Relaxed structures: Immm Na2PtO2(001) on F-43m GaAs(110)

3 cells of Na2PtO2(001) on 2 of GaAs(110), with [110] along [001]; the film is strained by +4.0% and +1.6% in the plane and −2.1% along its normal. The learned potential PET-MAD placed the film on the substrate, for up to three pairs of terminations. DFT then relaxed up to 6 Å on each side of the interface, with the rest of the substrate held and the rest of the film rigid, and the same atoms of each slab alone.

The interface (24 As, 24 Ga, 24 Na, 24 O and 12 Pt atoms), relaxed in r2SCAN+rVV10:
108
Lattice="0 5.6497 0 -7.9899 0 0 0 0 56" pbc="T T F"
As -4.003 1.229 7.113
As -0.008 1.229 7.113
Ga -6 2.421 7.782
Ga -2.005 2.421 7.782
Ga -3.996 0.015 9.267
Ga -0.001 0.015 9.267
As -5.995 4.246 9.367
As -2 4.246 9.367
As -3.996 1.387 11.332
As -0.001 1.387 11.332
Ga -5.992 2.811 11.364
Ga -1.998 2.811 11.364
Ga -3.995 0 13.346
Ga 0 0 13.346
As -5.992 4.237 13.346
As -1.998 4.237 13.346
As -3.995 1.412 15.343
As 0 1.412 15.343
Ga -5.992 2.825 15.343
Ga -1.998 2.825 15.343
Ga -3.995 0 17.341
Ga 0 0 17.341
As -5.992 4.237 17.341
As -1.998 4.237 17.341
As -3.995 1.412 19.338
As 0 1.412 19.338
Ga -5.992 2.825 19.338
Ga -1.998 2.825 19.338
Ga -3.995 0 21.336
Ga 0 0 21.336
As -5.992 4.237 21.336
As -1.998 4.237 21.336
As -3.995 1.412 23.333
As 0 1.412 23.333
Ga -5.992 2.825 23.333
Ga -1.998 2.825 23.333
Ga -3.992 5.641 25.323
Ga 0 5.632 25.312
As -5.987 4.217 25.356
As -1.999 4.216 25.359
As -7.986 1.427 27.306
As -3.989 1.414 27.339
Ga -5.985 2.846 27.411
Ga -1.991 2.855 27.421
Ga -3.985 5.239 28.926
Ga -0.017 5.255 28.868
As -6.004 4.078 29.543
As -1.99 4.048 29.602
Na -5.227 2.278 31.978
Na -2.487 0.351 32.107
Na -7.842 4.087 32.086
O -6.53 0.377 32.346
O -3.859 4.136 32.342
O -1.186 2.227 32.357
Pt -7.874 1.272 33.608
Pt -2.544 3.162 33.59
Pt -5.211 5.044 33.59
O -6.556 0.298 34.885
O -1.245 2.187 34.885
O -3.897 4.077 34.872
Na -5.227 2.19 35.23
Na -7.892 4.071 35.25
Na -2.566 0.306 35.254
Na -7.89 1.247 36.573
Na -2.569 3.133 36.57
Na -5.229 5.014 36.57
O -3.897 1.248 36.931
O -6.559 3.13 36.931
O -1.233 5.014 36.932
Pt -2.566 0.305 38.207
Pt -5.229 2.188 38.207
Pt -7.893 4.071 38.207
O -3.898 1.244 39.492
O -6.561 3.127 39.492
O -1.234 5.011 39.492
Na -7.894 1.245 39.821
Na -2.567 3.128 39.821
Na -5.23 5.012 39.821
Na -2.567 0.303 41.169
Na -5.231 2.186 41.169
Na -7.894 4.07 41.169
O -6.561 0.302 41.5
O -1.235 2.185 41.5
O -3.898 4.068 41.5
Pt -7.893 1.246 42.784
Pt -2.566 3.129 42.784
Pt -5.229 5.013 42.784
O -6.561 0.303 44.069
O -1.234 2.186 44.069
O -3.898 4.069 44.069
Na -2.565 0.302 44.435
Na -5.228 2.185 44.435
Na -7.892 4.068 44.435
Na -7.895 1.246 45.733
Na -2.569 3.129 45.733
Na -5.232 5.012 45.733
O -3.897 1.243 46.144
O -6.561 3.126 46.144
O -1.234 5.009 46.144
Pt -2.557 0.314 47.431
Pt -5.221 2.197 47.431
Pt -7.884 4.08 47.431
O -3.877 1.269 48.687
O -6.54 3.153 48.687
O -1.214 5.036 48.687
Na -7.88 1.274 48.852
Na -2.553 3.158 48.852
Na -5.216 5.041 48.852

The strained slab of Immm Na2PtO2(001) alone (24 Na, 24 O and 12 Pt atoms), relaxed in r2SCAN+rVV10:
60
Lattice="0 5.6497 0 -7.9899 0 0 0 0 30.24" pbc="T T F"
Na -2.523 0.369 6.779
Na -5.189 2.254 6.777
Na -7.851 4.136 6.782
O -6.511 0.369 6.93
O -1.184 2.252 6.93
O -3.848 4.135 6.93
Pt -7.867 1.277 8.194
Pt -2.541 3.16 8.194
Pt -5.204 5.043 8.194
O -6.561 0.298 9.484
O -1.234 2.181 9.485
O -3.898 4.064 9.485
Na -2.564 0.299 9.883
Na -5.227 2.182 9.882
Na -7.89 4.065 9.883
Na -7.891 1.241 11.178
Na -2.564 3.124 11.178
Na -5.228 5.008 11.18
O -3.896 1.24 11.554
O -6.559 3.123 11.553
O -1.232 5.007 11.554
Pt -2.567 0.295 12.83
Pt -5.23 2.179 12.83
Pt -7.893 4.062 12.83
O -3.899 1.235 14.115
O -6.562 3.118 14.115
O -1.235 5.001 14.115
Na -7.895 1.236 14.444
Na -2.568 3.119 14.444
Na -5.231 5.002 14.444
Na -2.568 0.294 15.793
Na -5.231 2.177 15.793
Na -7.895 4.06 15.793
O -6.562 0.293 16.123
O -1.236 2.176 16.123
O -3.899 4.059 16.123
Pt -7.893 1.237 17.407
Pt -2.567 3.12 17.407
Pt -5.23 5.003 17.407
O -6.562 0.293 18.692
O -1.235 2.176 18.692
O -3.899 4.06 18.692
Na -2.566 0.292 19.058
Na -5.229 2.176 19.058
Na -7.893 4.059 19.058
Na -7.896 1.236 20.356
Na -2.57 3.12 20.356
Na -5.233 5.003 20.356
O -3.898 1.234 20.767
O -6.562 3.117 20.767
O -1.235 5 20.767
Pt -2.558 0.304 22.054
Pt -5.222 2.188 22.054
Pt -7.885 4.071 22.054
O -3.878 1.26 23.31
O -6.541 3.143 23.31
O -1.215 5.027 23.31
Na -7.88 1.265 23.476
Na -2.554 3.148 23.476
Na -5.217 5.032 23.476
